Relaxed point defects in CaZnH2SiO5 (Cc)

Each is one defect in a periodic cell, named by the atoms that it adds and removes. Nearby atoms may have rearranged, and its site needn't be the most stable one. Unless it was free, the lattice is the bulk crystal's, which may come from another functional.

One interstitial Zn atom (Ca8H16O40Si8Zn9, charge +2), loosely relaxed in r2SCAN:
81
Lattice="-10.2225 0 0.002 -3.7972 7.931 5.2687 3.7972 7.931 -5.2687" pbc="T T T"
O -5.164 7.148 -4.09
O -0.049 7.262 -4.091
H 0.774 7.833 -3.985
H -3.927 7.98 -3.809
O 2.13 8.762 -3.787
O -3.11 8.613 -3.656
O -5.187 10.235 -3.575
O -0.035 10.237 -3.553
Si -3.602 10.165 -3.252
Si 1.574 10.183 -3.249
Ca -1.845 6.736 -2.561
Ca -7.3 7.059 -2.563
H -5.64 9.266 -2.184
H -0.514 9.281 -2.185
O -3.268 10.459 -1.702
O -5.811 2.549 -1.642
O -0.63 2.546 -1.614
O -5.642 5.526 -1.568
O -8.372 10.325 -1.643
O -3.176 4.608 -1.469
O -8.358 4.743 -1.512
O -5.811 8.589 -1.48
O -0.735 8.611 -1.488
O -0.661 12.535 -1.526
O -5.763 12.573 -1.452
H -4.938 8.103 -1.318
H 0.137 8.184 -1.218
O -3.589 7.2 -1.058
O -8.239 13.537 -0.985
O -0.587 5.661 -0.888
O -8.734 7.285 -0.884
Si -4.186 5.724 -0.784
Zn -9.18 11.832 -0.828
O -3.065 13.554 -0.808
Zn -6.737 3.989 -0.733
Zn -4.103 11.889 -0.674
Zn -1.518 3.959 -0.631
Si -1.452 13.649 -0.584
Si -6.655 13.657 -0.576
Si -9.22 5.777 -0.535
Ca -10.121 1.086 -0.002
Ca -5.095 1.16 0.025
Ca -2.527 9.076 0.018
Ca -7.55 9.021 0.097
H -8.757 14.769 0.264
H -1.086 6.615 0.407
H -3.633 14.542 0.452
O -4.375 5.464 0.815
O -8.95 5.397 1.017
H -5.838 6.45 1.009
O -6.485 13.331 1.013
O -1.085 13.295 1.007
O -6.494 3.224 1.063
O -1.304 7.26 1.135
O -3.84 11.237 1.165
O -8.948 11.337 1.195
O -1.451 3.502 1.263
O -6.314 7.266 1.3
H -10.669 7.719 1.36
H -5.519 7.849 1.514
O -4.072 8.645 1.693
O -9.209 8.699 1.666
O -6.236 10.114 1.728
O -11.392 10.247 1.654
Zn -9.34 13.194 1.698
Zn -4.861 3.938 1.931
Zn -9.921 4.017 1.988
Zn -7.065 11.782 1.995
Zn -2.188 11.894 1.973
Si -9.82 10.131 2.063
Si -4.633 10.104 2.088
Ca -3.15 6.715 2.589
Ca -8.226 6.784 2.73
H -11.936 9.184 3.061
H -6.801 9.221 3.141
O -12.109 8.518 3.768
O -7.014 8.594 3.877
H -11.222 8.064 3.963
H -6.155 8.123 4.081
O -9.904 7.208 4.324
O -4.715 7.18 4.276

One interstitial Zn atom (Ca8H16O40Si8Zn9, charge +1, atomic moments summing to 0.7 μB), loosely relaxed in r2SCAN:
81
Lattice="-10.2225 0 0.002 -3.7972 7.931 5.2687 3.7972 7.931 -5.2687" pbc="T T T"
O -5.175 7.253 -4.072
O -0.05 7.28 -4.083
H 0.784 7.833 -3.968
H -3.942 8.016 -3.815
O 2.132 8.748 -3.791
O -3.093 8.63 -3.653
O -5.161 10.248 -3.577
O -0.019 10.255 -3.567
Si -3.577 10.18 -3.25
Si 1.592 10.183 -3.275
Ca -1.863 6.731 -2.568
Ca -7.227 7.068 -2.563
H -0.512 9.287 -2.182
H -5.645 9.317 -2.136
O -8.331 10.361 -1.689
O -3.253 10.477 -1.698
O -0.616 2.555 -1.626
O -8.36 4.714 -1.523
O -0.736 8.615 -1.489
O -5.709 12.623 -1.537
O -0.632 12.558 -1.517
O -3.177 4.643 -1.421
O -5.686 5.574 -1.412
O -5.825 8.654 -1.423
H -4.962 8.15 -1.27
H 0.136 8.172 -1.239
O -3.604 7.228 -1.047
O -8.18 13.537 -0.986
O -0.574 5.669 -0.917
O -8.722 7.291 -0.931
Zn -6.715 3.965 -0.763
Zn -9.15 11.838 -0.784
O -3.045 13.548 -0.784
Zn -1.52 3.969 -0.676
Si -4.184 5.75 -0.725
Zn -4.117 11.902 -0.659
Si -9.204 5.783 -0.573
Si -1.434 13.647 -0.554
Si -6.594 13.673 -0.598
Ca -10.127 1.112 0.003
Ca -5.08 1.168 0.016
Ca -2.553 9.063 0.027
Ca -7.641 9.063 0.132
H -8.765 14.79 0.317
H -1.126 6.573 0.385
H -3.636 14.547 0.474
O -4.32 5.506 0.884
O -6.246 13.3 0.944
O -8.932 5.406 0.978
H -5.892 6.482 0.986
O -9.007 10.992 1.015
O -1.062 13.281 1.03
O -6.468 3.236 1.06
O -1.354 7.205 1.122
O -3.826 11.215 1.145
O -1.415 3.471 1.207
O -6.345 7.296 1.303
H -10.705 7.639 1.382
H -5.533 7.867 1.514
O -9.32 8.519 1.713
O -4.134 8.65 1.695
O -1.252 10.148 1.697
O -6.271 10.199 1.749
Zn -9.259 13.148 1.751
Zn -9.909 4.024 1.939
Zn -4.841 3.96 1.944
Zn -7.197 11.882 1.949
Si -9.88 9.999 2.029
Zn -2.17 11.869 1.965
Si -4.667 10.13 2.079
Ca -3.153 6.722 2.626
Ca -8.218 6.744 2.738
H -11.969 9.174 3.056
H -6.798 9.245 3.139
O -9.632 10.429 3.578
O -12.13 8.511 3.777
O -7.005 8.599 3.862
H -11.238 8.071 3.972
H -6.144 8.124 4.064
O -9.883 7.241 4.32
O -4.723 7.189 4.303

One interstitial H atom (Ca8H17O40Si8Zn8, charge +1), loosely relaxed in r2SCAN:
81
Lattice="-10.2225 0 0.002 -3.7972 7.931 5.2687 3.7972 7.931 -5.2687" pbc="T T T"
O -5.138 7.238 -4.083
O -0.049 7.244 -4.099
H -4.283 7.738 -3.901
H 0.819 7.716 -3.892
O -2.899 8.614 -3.653
O 2.189 8.644 -3.625
O -5.044 10.191 -3.586
O 0.046 10.21 -3.592
Si -3.447 10.089 -3.261
Si 1.641 10.121 -3.238
Ca -7.005 6.786 -2.606
Ca -1.882 6.826 -2.556
H -5.593 9.261 -2.192
H -0.449 9.253 -2.197
O -5.801 2.551 -1.682
O -0.696 2.558 -1.665
O -3.178 10.401 -1.682
O -8.355 10.47 -1.665
O -8.361 4.657 -1.522
O -3.226 4.687 -1.52
O -5.795 8.62 -1.464
O -0.636 8.595 -1.478
O -5.752 12.518 -1.547
O -0.663 12.61 -1.536
H 0.24 8.12 -1.281
H -4.927 8.162 -1.252
O -8.654 7.228 -0.992
O -3.541 7.234 -0.984
O -3.122 13.594 -0.994
O -5.69 5.656 -0.947
O -0.581 5.671 -0.943
Zn -4.011 11.874 -0.832
O -8.195 13.551 -0.849
Zn -6.705 3.978 -0.701
Zn -1.561 3.989 -0.68
Zn -9.259 11.892 -0.719
Si -6.592 13.609 -0.665
Si -9.203 5.753 -0.603
Si -4.1 5.765 -0.592
Si -1.53 13.69 -0.617
Ca -10.186 1.154 0.037
Ca -5.049 1.155 0.024
Ca -2.465 9.033 0.025
Ca -7.651 9.086 0.023
H -6.196 6.639 0.425
H -3.643 14.549 0.43
H -1.089 6.584 0.473
H -8.735 14.531 0.452
O -8.955 5.41 0.966
O -3.854 5.413 0.972
H -5.41 12.55 1.023
O -6.239 13.13 0.95
O -1.328 13.339 0.954
O -6.402 3.27 1.11
O -1.292 3.281 1.122
O -6.388 7.295 1.145
O -9.046 11.228 1.115
O -1.291 7.231 1.197
O -4.079 11.459 1.154
H -5.532 7.783 1.324
H -10.646 7.721 1.391
O -9.341 8.657 1.637
O -4.137 8.761 1.594
O -6.373 10.216 1.722
O -1.281 10.236 1.701
Zn -9.829 3.945 1.878
Zn -4.739 3.96 1.915
Zn -2.264 11.936 1.921
Si -9.902 10.128 2.028
Si -4.762 10.184 2.034
Zn -7.498 11.768 2.114
Ca -8.225 6.813 2.636
Ca -3.148 6.802 2.666
H -11.959 9.243 3.1
H -6.825 9.243 3.078
O -12.133 8.579 3.816
O -7.021 8.595 3.804
H -11.266 8.126 4.02
H -6.147 8.131 4.008
O -9.842 7.158 4.324
O -4.78 7.237 4.268

One interstitial H atom (Ca8H17O40Si8Zn8, charge -1), loosely relaxed in r2SCAN:
81
Lattice="-10.2225 0 0.002 -3.7972 7.931 5.2687 3.7972 7.931 -5.2687" pbc="T T T"
H 0.139 6.451 -4.097
O -5.184 7.269 -4.131
O -0.033 7.437 -4.082
H -4.299 7.719 -3.928
H 0.863 7.875 -3.9
O -2.941 8.599 -3.671
O 2.223 8.667 -3.626
O -5.064 10.206 -3.617
O 0.06 10.221 -3.608
H 0.011 5.201 -3.326
Si -3.464 10.086 -3.285
Si 1.653 10.142 -3.259
Ca -7.036 6.747 -2.639
Ca -1.841 6.746 -2.603
H -5.602 9.228 -2.208
H -0.487 9.249 -2.175
O -3.196 10.437 -1.733
O -8.335 10.491 -1.688
O -0.633 12.623 -1.594
O -3.226 4.637 -1.546
O -5.8 8.579 -1.488
O -5.809 12.57 -1.507
O -8.371 4.632 -1.439
O -0.684 8.63 -1.431
H -4.93 8.108 -1.292
H 0.173 8.132 -1.251
O -3.088 13.498 -1.112
O -5.686 5.637 -1.015
O -8.678 7.208 -1.004
O -3.544 7.205 -1.033
O -8.253 13.589 -0.982
Zn -1.54 3.959 -0.771
O -0.613 5.679 -0.8
Zn -4.109 11.882 -0.755
Zn -6.697 3.957 -0.749
Zn -9.257 11.916 -0.718
Si -1.54 13.668 -0.653
Si -9.216 5.742 -0.552
Si -4.096 5.73 -0.643
Si -6.664 13.678 -0.612
Ca -5.078 1.138 0.01
Ca -10.197 1.153 -0.008
Ca -7.687 9.064 0.016
Ca -2.566 9.085 0.052
H -6.274 6.579 0.408
H -8.792 14.539 0.427
H -1.123 6.619 0.482
O -3.881 5.385 0.927
O -3.911 10.887 0.891
O -1.251 13.305 0.897
O -8.956 5.427 1.022
O -6.487 13.346 0.965
O -6.398 3.234 1.058
O -1.28 3.283 1.08
O -6.471 7.233 1.122
O -9.003 11.226 1.09
O -1.339 7.285 1.194
H -5.576 7.675 1.353
H -10.691 7.774 1.39
O -9.378 8.678 1.603
O -4.285 8.488 1.661
O -6.385 10.155 1.674
O -1.285 10.331 1.72
Zn -9.848 3.961 1.929
Zn -4.77 3.95 1.898
Zn -7.325 11.872 1.907
Zn -2.496 12.08 1.908
Si -4.779 10.005 1.958
Si -9.907 10.168 2.007
Ca -3.163 6.74 2.656
Ca -8.254 6.802 2.695
H -6.852 9.246 3.058
H -11.979 9.308 3.061
O -4.494 10.447 3.504
O -9.584 10.465 3.575
O -12.162 8.625 3.764
O -7.038 8.604 3.792
H -6.17 8.12 3.993
H -11.293 8.153 3.953
O -9.918 7.221 4.258
O -4.817 7.236 4.257

One interstitial Si atom (Ca8H16O40Si9Zn8, charge +4), loosely relaxed in r2SCAN:
81
Lattice="-10.2225 0 0.002 -3.7972 7.931 5.2687 3.7972 7.931 -5.2687" pbc="T T T"
O -5.173 7.176 -4.166
O -0.11 7.226 -4.219
H 0.722 7.735 -4.029
H -4.281 7.701 -3.895
O 2.19 8.658 -3.948
O -0.006 10.179 -3.615
O -3.124 8.562 -3.544
O -5.134 10.275 -3.454
Si 1.61 10.087 -3.363
Si -3.538 10.109 -3.224
Ca -1.802 6.728 -2.663
Ca -7.152 6.854 -2.688
H -5.554 9.187 -2.2
H -0.478 9.26 -2.184
O -8.339 10.282 -1.771
O -5.505 5.336 -1.709
O -3.124 10.56 -1.72
O -0.664 12.715 -1.654
O -0.732 2.477 -1.626
O -8.363 4.62 -1.472
O -5.736 8.476 -1.525
O -0.703 8.591 -1.488
H -4.892 7.975 -1.384
O -5.853 12.549 -1.394
O -3.267 4.127 -1.29
H 0.165 8.155 -1.246
O -3.424 6.901 -1.068
O -8.319 13.603 -1.062
O -0.551 5.694 -0.975
O -8.618 7.217 -1.014
Zn -9.186 11.834 -1.015
O -3.159 13.601 -0.991
Si -4.17 5.532 -0.75
Zn -6.708 4.044 -0.713
Zn -4.146 11.905 -0.722
Zn -1.321 4.02 -0.619
Si -9.18 5.77 -0.57
Si -1.583 13.587 -0.617
Si -6.742 13.68 -0.589
Ca -2.572 9.022 -0.057
Ca -9.888 1.34 0.036
Ca -7.552 9.014 -0.042
H -1.414 15.69 -0.015
Ca -5.274 1.059 0.151
H -8.831 14.723 0.188
H -3.691 14.519 0.311
H -1.165 6.617 0.358
O -4.496 5.382 0.815
O -6.46 3.086 0.928
O -9.133 11.328 0.89
O -1.321 13.253 0.938
O -8.995 5.405 0.999
H -5.944 6.473 1.042
O -6.724 13.404 1.025
O -1.393 7.238 1.102
O -1.346 3.375 1.172
O -3.985 11.337 1.169
O -6.397 7.302 1.321
H -10.756 7.692 1.324
H -5.584 7.908 1.464
O -9.272 8.669 1.472
O -4.324 8.747 1.548
Zn -8.509 13.022 1.659
Si -9.822 10.139 1.781
O -11.434 10.222 1.845
O -6.486 10.398 1.917
Zn -4.88 3.838 1.951
Zn -9.924 4.031 2.045
Zn -2.257 11.894 1.959
Si -4.781 10.213 2.054
Ca -8.312 6.822 2.65
Ca -3.249 6.778 2.554
H -11.914 9.203 2.993
O -9.061 10.523 3.283
Si -7.397 10.596 3.26
O -12.131 8.538 3.714
H -11.271 8.022 3.894
O -7.119 9.23 4.125
H -6.194 8.944 4.177
O -9.949 7.214 4.271
O -4.837 7.253 4.459

One interstitial Si atom (Ca8H16O40Si9Zn8, charge +3, atomic moments summing to 0.5 μB), loosely relaxed in r2SCAN:
81
Lattice="-10.2225 0 0.002 -3.7972 7.931 5.2687 3.7972 7.931 -5.2687" pbc="T T T"
O -5.182 7.201 -4.182
O -0.12 7.245 -4.227
H 0.719 7.739 -4.031
H -4.287 7.701 -3.902
O 2.203 8.638 -3.943
O 0.018 10.177 -3.625
O -3.114 8.553 -3.529
Si 1.631 10.078 -3.374
O -5.129 10.258 -3.423
Si -3.531 10.092 -3.175
Ca -1.813 6.736 -2.668
Ca -7.136 6.826 -2.677
H -5.563 9.183 -2.184
H -0.481 9.273 -2.191
O -8.317 10.29 -1.785
O -5.504 5.352 -1.686
O -3.163 10.514 -1.652
O -0.665 12.725 -1.655
O -0.724 2.463 -1.621
O -8.406 4.658 -1.498
O -5.747 8.468 -1.513
O -0.706 8.601 -1.498
H -4.9 7.971 -1.369
O -5.839 12.578 -1.419
O -3.263 4.119 -1.282
H 0.164 8.166 -1.257
O -3.417 6.91 -1.064
O -8.312 13.609 -1.074
O -0.58 5.723 -0.958
O -8.637 7.244 -1.025
Zn -9.189 11.838 -1.021
O -3.166 13.599 -0.991
Zn -6.752 4.025 -0.694
Si -4.165 5.537 -0.741
Zn -4.16 11.9 -0.699
Zn -1.321 4.021 -0.637
Si -9.2 5.795 -0.581
Si -1.589 13.592 -0.62
Si -6.736 13.695 -0.604
Ca -9.878 1.352 0.046
Ca -7.564 9.028 -0.041
Ca -2.559 9.007 -0.033
H -1.41 15.695 -0.011
Ca -5.286 1.096 0.147
H -8.83 14.714 0.191
H -3.702 14.529 0.31
H -1.176 6.606 0.373
O -4.42 5.414 0.842
O -9.121 11.286 0.859
O -1.323 13.262 0.933
O -6.454 3.09 1.015
O -9.003 5.436 0.991
H -5.964 6.475 1.027
O -6.702 13.411 1.004
O -1.306 3.344 1.149
O -1.394 7.228 1.121
O -3.982 11.325 1.179
O -6.401 7.308 1.317
H -10.752 7.678 1.336
H -5.58 7.903 1.463
O -9.285 8.642 1.465
O -4.314 8.732 1.558
Zn -8.48 12.983 1.679
Si -9.827 10.119 1.767
O -11.442 10.2 1.803
Zn -4.86 3.851 1.931
O -6.469 10.38 1.901
Zn -9.899 4.031 2.022
Zn -2.246 11.889 1.957
Si -4.771 10.2 2.061
Ca -3.253 6.77 2.559
Ca -8.309 6.824 2.656
H -11.926 9.208 2.985
Si -7.403 10.602 3.235
O -9.065 10.5 3.261
O -12.145 8.54 3.702
H -11.28 8.035 3.887
O -7.128 9.227 4.104
H -6.202 8.944 4.166
O -9.953 7.236 4.264
O -4.853 7.261 4.45

O in place of one Ca atom (Ca7H16O41Si8Zn8, charge -2), loosely relaxed in r2SCAN:
80
Lattice="-10.2225 0 0.002 -3.7972 7.931 5.2687 3.7972 7.931 -5.2687" pbc="T T T"
O -0.223 7.174 -4.156
O 2.467 9.145 -4.178
O -4.998 6.987 -3.878
H -4.321 7.712 -3.872
H 0.668 7.612 -3.8
O -2.885 8.679 -3.666
O 0.024 10.269 -3.663
O -5.044 10.251 -3.402
Si 1.627 10.302 -3.329
O 1.725 8.29 -3.172
Si -3.444 10.135 -3.229
Ca -6.948 6.748 -2.641
Ca -1.969 6.786 -2.608
H -5.576 9.3 -2.305
H -0.442 9.246 -2.206
O -5.774 2.562 -1.68
O -0.679 2.698 -1.748
O -3.088 10.438 -1.668
O -8.351 10.489 -1.722
O -8.341 4.668 -1.531
O -3.243 4.689 -1.477
O -5.813 8.644 -1.547
O -0.651 8.593 -1.494
O -5.844 12.483 -1.512
O -0.72 12.481 -1.471
H 0.214 8.127 -1.283
H -4.959 8.184 -1.307
O -0.561 5.704 -0.962
O -3.557 7.258 -0.969
O -3.202 13.48 -1.009
O -5.696 5.662 -0.932
O -8.61 7.211 -0.908
O -8.229 13.599 -0.946
Zn -4.168 11.801 -0.795
Zn -6.7 3.971 -0.704
Zn -1.528 3.977 -0.67
Zn -9.218 11.922 -0.733
Si -9.193 5.745 -0.592
Si -4.104 5.784 -0.568
Si -6.625 13.628 -0.614
Si -1.615 13.609 -0.632
Ca -5.047 1.119 -0.004
Ca -7.622 9.105 -0.029
Ca -2.503 9.091 0.064
H -1.087 6.632 0.442
H -6.202 6.657 0.41
H -3.793 14.456 0.408
H -8.715 14.493 0.508
O -8.958 5.373 0.971
O -3.932 5.511 1.021
O -3.843 11.165 1.024
O -6.376 13.292 0.956
O -1.39 13.33 0.956
O -6.432 3.332 1.119
O -6.398 7.318 1.122
O -8.951 11.256 1.109
O -1.287 7.286 1.161
O -1.499 3.732 1.255
H -10.644 7.751 1.369
H -5.521 7.767 1.358
O -9.257 8.684 1.636
O -4.189 8.669 1.641
O -6.318 10.226 1.628
O -11.395 10.262 1.652
Zn -9.889 3.924 1.884
Zn -4.757 4.007 1.925
Zn -2.261 11.889 1.939
Si -9.81 10.16 2.013
Si -4.726 10.157 2.021
Zn -7.288 11.904 1.964
Ca -8.197 6.792 2.628
Ca -3.155 6.92 2.782
H -6.788 9.222 3.12
H -11.879 9.284 3.145
O -12.023 8.564 3.79
O -6.983 8.553 3.811
H -11.148 8.105 3.917
H -6.065 8.056 4.021
O -9.819 7.143 4.239
O -4.936 7.126 4.153

O in place of one Ca atom (Ca7H16O41Si8Zn8, charge -1, atomic moments summing to 0.9 μB), loosely relaxed in r2SCAN:
80
Lattice="-10.2225 0 0.002 -3.7972 7.931 5.2687 3.7972 7.931 -5.2687" pbc="T T T"
O -0.308 7.116 -4.201
O -4.973 6.997 -3.908
H 0.528 7.531 -3.882
H -4.307 7.735 -3.894
O 2.55 9.21 -3.839
O -2.895 8.678 -3.645
O 1.929 8.073 -3.491
O -5.052 10.263 -3.427
Si 1.591 10.55 -3.286
Si -3.46 10.131 -3.21
Ca -6.801 6.545 -2.602
Ca -2.022 6.773 -2.614
H -5.595 9.256 -2.323
H -0.473 9.271 -2.218
O -5.805 2.532 -1.669
O -0.674 2.644 -1.718
O -8.447 10.536 -1.69
O -8.31 4.685 -1.559
O -5.823 8.597 -1.578
O -3.126 10.442 -1.648
O -3.209 4.698 -1.469
O -0.664 8.586 -1.543
O -5.852 12.484 -1.534
O -0.758 12.497 -1.475
H 0.212 8.147 -1.343
H -4.961 8.166 -1.309
O -8.561 7.256 -1.061
O -0.524 5.737 -1.019
O -8.249 13.592 -0.953
O -5.662 5.591 -0.857
O -3.572 7.24 -0.944
O -3.238 13.5 -0.95
Zn -4.199 11.801 -0.754
Zn -6.723 3.931 -0.684
Zn -1.471 4.018 -0.735
Si -9.157 5.801 -0.66
Zn -9.294 11.975 -0.63
Si -6.642 13.622 -0.631
Si -1.64 13.615 -0.613
Si -4.071 5.757 -0.518
Ca -5.101 1.114 -0.012
Ca -7.593 9.11 -0.025
Ca -2.514 9.079 0.066
H -3.851 14.407 0.341
H -6.191 6.635 0.445
H -1.082 6.627 0.462
H -8.686 14.507 0.473
O -8.91 5.474 0.913
O -6.385 13.273 0.935
O -1.373 13.296 0.958
O -6.44 3.325 1.139
O -3.866 5.48 1.065
O -6.391 7.321 1.131
O -3.864 11.165 1.058
O -1.405 3.787 1.22
O -1.284 7.284 1.17
O -8.973 11.295 1.162
H -10.642 7.75 1.368
H -5.507 7.781 1.357
O -3.734 2.372 1.552
O -9.238 8.694 1.605
O -4.203 8.651 1.64
O -11.4 10.239 1.642
O -6.327 10.219 1.656
Zn -9.768 4.001 1.839
Zn -4.818 4.039 1.936
Zn -2.262 11.858 1.929
Si -9.818 10.15 2.019
Si -4.733 10.135 2.039
Zn -7.279 11.9 1.972
Ca -8.191 6.828 2.64
Ca -3.168 6.94 2.811
H -6.8 9.241 3.17
H -11.895 9.291 3.165
O -12.037 8.575 3.813
H -11.166 8.105 3.921
O -6.991 8.568 3.859
H -6.071 8.047 4.04
O -9.841 7.142 4.225
O -4.963 7.146 4.203

O in place of one Zn atom (Ca8H16O41Si8Zn7, charge +2), loosely relaxed in r2SCAN:
80
Lattice="-10.2225 0 0.002 -3.7972 7.931 5.2687 3.7972 7.931 -5.2687" pbc="T T T"
O -5.212 7.265 -4.119
O -0.095 7.264 -4.108
H 0.777 7.684 -3.881
H -4.358 7.764 -3.937
O -3.088 8.757 -3.676
O 2.257 8.605 -3.611
Si -3.527 10.241 -3.252
Si 1.722 10.036 -3.145
Ca -6.947 6.742 -2.584
Ca -1.965 6.857 -2.62
H -0.475 9.353 -2.162
H -5.598 9.291 -1.937
O -3.504 10.475 -1.674
O -5.844 2.542 -1.648
O -0.735 2.511 -1.643
O -8.363 4.665 -1.576
O -8.319 10.435 -1.613
O -3.238 4.645 -1.498
O -0.717 8.667 -1.511
O -0.76 12.394 -1.468
O -5.79 8.537 -1.363
O -5.782 12.713 -1.414
H 0.141 8.191 -1.277
H -4.893 8.075 -1.195
O -0.59 5.682 -0.975
O -3.562 7.229 -0.993
O -8.702 7.253 -1.042
O -5.686 5.642 -0.921
O -8.309 13.575 -0.949
O -3.17 13.555 -0.902
Zn -1.526 4.021 -0.843
Zn -6.712 3.996 -0.711
Si -9.212 5.752 -0.675
Zn -9.256 11.882 -0.673
Si -4.091 5.746 -0.589
Zn -4.241 11.939 -0.643
Si -1.559 13.57 -0.617
Si -6.731 13.731 -0.554
Ca -0.052 0.963 -0.121
Ca -5.065 1.187 0.021
Ca -2.571 9.115 0.025
Ca -7.635 9.037 0.121
H -1.092 6.651 0.429
H -3.684 14.535 0.444
H -6.25 6.56 0.526
H -8.813 14.522 0.452
O -8.842 5.514 0.877
O -3.817 5.409 0.974
O -1.282 13.321 0.964
O -6.548 13.375 1.027
O -1.293 7.327 1.117
O -8.987 11.189 1.133
O -3.897 11.222 1.144
O -0.924 3.201 1.169
O -6.434 3.38 1.165
O -6.451 7.207 1.245
H -10.636 7.782 1.35
O -9.004 2.322 1.433
H -5.586 7.666 1.447
O -3.545 2.413 1.537
O -9.901 3.5 1.711
O -9.32 8.631 1.684
O -4.183 8.648 1.664
O -6.342 10.217 1.709
O -1.225 10.212 1.663
Zn -4.703 3.992 1.917
Zn -2.199 11.887 1.887
Si -4.747 10.114 2.039
Zn -7.356 11.883 1.959
Si -9.86 10.114 2.05
Ca -3.076 6.794 2.608
Ca -8.353 6.703 2.734
H -6.869 9.202 3.074
H -11.977 9.266 3.071
O -12.17 8.608 3.784
O -7.066 8.55 3.793
H -6.222 8.038 3.945
H -11.286 8.163 4.029
O -4.805 7.085 4.173
O -10.003 7.296 4.366

O in place of one Zn atom (Ca8H16O41Si8Zn7, charge -2), loosely relaxed in r2SCAN:
80
Lattice="-10.2225 0 0.002 -3.7972 7.931 5.2687 3.7972 7.931 -5.2687" pbc="T T T"
O -5.165 7.26 -4.097
O -0.012 7.251 -4.097
H -4.309 7.74 -3.901
H 0.849 7.725 -3.856
O -2.838 8.618 -3.606
O -5.043 10.05 -3.57
O 2.184 8.649 -3.466
O -0.047 10.122 -3.393
Si -3.477 10.079 -3.257
Si 1.551 10.067 -2.999
Ca -6.972 6.792 -2.6
Ca -1.885 6.829 -2.575
H -5.558 9.288 -2.266
H -0.544 9.241 -2.132
O -3.164 10.455 -1.698
O -5.856 2.546 -1.605
O -8.318 4.726 -1.633
O -3.201 4.728 -1.562
O -5.773 8.665 -1.474
O -0.637 12.638 -1.54
O -5.744 12.717 -1.457
O -0.703 8.557 -1.411
O -8.608 10.27 -1.378
H -4.921 8.194 -1.256
H 0.198 8.14 -1.228
Zn -1.41 4.097 -0.991
O -5.675 5.653 -0.958
O -3.529 7.233 -0.955
O -8.622 7.283 -1.048
O -3.098 13.59 -0.962
O -0.494 5.751 -0.927
Zn -4.165 11.879 -0.871
O -8.252 13.592 -0.88
Zn -6.765 4.019 -0.64
Si -9.099 5.793 -0.605
Si -4.085 5.752 -0.602
Zn -9.237 11.919 -0.635
Si -6.638 13.714 -0.562
Si -1.514 13.707 -0.623
Ca -2.495 9.091 0.024
Ca -5.04 1.173 0.06
Ca -10.217 1.26 0.099
Ca -7.576 8.991 0.112
O -1.669 2.914 0.433
H -8.757 14.543 0.444
H -3.599 14.54 0.444
H -6.209 6.556 0.538
H -1.024 6.613 0.497
O -8.661 5.438 0.869
O -1.269 13.346 0.941
O -3.877 5.391 0.967
O -3.816 11.173 0.965
O -6.434 13.403 1.028
O -6.391 3.24 1.102
O -1.252 7.27 1.205
O -8.999 11.304 1.236
O -6.366 7.221 1.25
H -5.486 7.694 1.401
H -10.623 7.768 1.408
O -4.157 8.617 1.592
O -9.257 8.684 1.694
O -11.417 10.216 1.681
O -6.265 10.243 1.683
O -1.452 3.516 1.794
Zn -4.74 3.934 1.936
Si -4.652 10.121 1.938
Zn -7.294 11.925 1.918
Zn -2.202 11.898 1.865
Si -9.832 10.15 2.086
Ca -8.347 6.646 2.686
Ca -3.099 6.753 2.685
H -6.823 9.23 3.068
H -11.978 9.264 3.122
O -4.274 10.535 3.448
O -12.171 8.6 3.824
O -7.023 8.588 3.789
H -6.151 8.121 3.988
H -11.28 8.155 4.051
O -9.965 7.301 4.33
O -4.769 7.263 4.283

O in place of one Zn atom (Ca8H16O41Si8Zn7, charge -4), loosely relaxed in r2SCAN:
80
Lattice="-10.2225 0 0.002 -3.7972 7.931 5.2687 3.7972 7.931 -5.2687" pbc="T T T"
O -5.198 7.283 -4.092
O -0.097 7.267 -4.066
H -4.343 7.739 -3.862
H 1.279 8.149 -3.793
O -2.806 8.604 -3.58
O 2.122 8.651 -3.603
O -5.018 10.009 -3.612
O 0.015 10.087 -3.522
Si -3.458 10.065 -3.286
Si 1.626 10.531 -3.246
Ca -7.044 6.839 -2.657
Ca -1.754 6.825 -2.579
H -5.554 9.281 -2.314
H -0.385 9.248 -2.248
O -3.216 10.436 -1.709
O -8.237 10.294 -1.631
O -8.334 4.633 -1.544
O -5.765 8.654 -1.521
O -3.183 4.586 -1.372
O -5.638 5.516 -1.416
O -0.596 8.653 -1.445
O -5.826 12.672 -1.363
H -4.918 8.168 -1.329
H 0.267 8.158 -1.275
O -0.806 12.407 -1.346
O -8.607 7.237 -1.039
O -3.523 7.184 -1.033
O -3.151 13.567 -1.032
O -0.484 5.705 -0.88
Zn -9.11 11.892 -0.908
Zn -4.184 11.877 -0.876
Zn -6.666 3.978 -0.686
Zn -1.41 4.012 -0.677
Si -4.192 5.74 -0.718
O -8.275 13.663 -0.703
Si -9.085 5.754 -0.561
Si -1.584 13.635 -0.603
Si -6.653 13.711 -0.455
Ca -10.192 1.182 0.036
Ca -7.581 9.024 0.035
Ca -2.491 9.084 -0.026
Ca -4.985 1.092 0.105
H -1.015 6.596 0.413
H -8.766 14.535 0.461
H -3.693 14.525 0.532
O -1.18 2.898 0.771
O -8.685 5.452 0.936
O -4.464 5.595 0.876
H -5.939 6.497 1.005
O -3.817 11.191 0.976
O -1.417 13.389 0.994
O -6.371 3.228 1.085
O -1.277 7.26 1.117
O -8.932 11.191 1.129
O -6.452 13.38 1.135
O -6.372 7.337 1.302
H -10.646 7.748 1.352
H -5.528 7.867 1.497
O -9.288 8.618 1.638
O -4.13 8.648 1.59
O -11.406 10.214 1.654
O -6.267 10.232 1.688
Zn -2.212 11.887 1.912
Zn -4.624 3.938 1.975
Si -9.809 10.112 2.021
Si -4.65 10.144 1.952
Zn -7.327 11.897 2.023
O -2.573 4.28 2.267
Ca -3.058 6.525 2.613
Ca -8.37 6.67 2.716
H -11.971 9.175 3.035
H -6.779 9.212 3.066
O -4.306 10.554 3.464
O -9.602 10.406 3.605
O -12.171 8.511 3.734
O -6.991 8.583 3.797
H -11.281 8.089 4
H -6.147 8.06 3.971
O -4.753 7.137 4.213
O -9.969 7.273 4.354
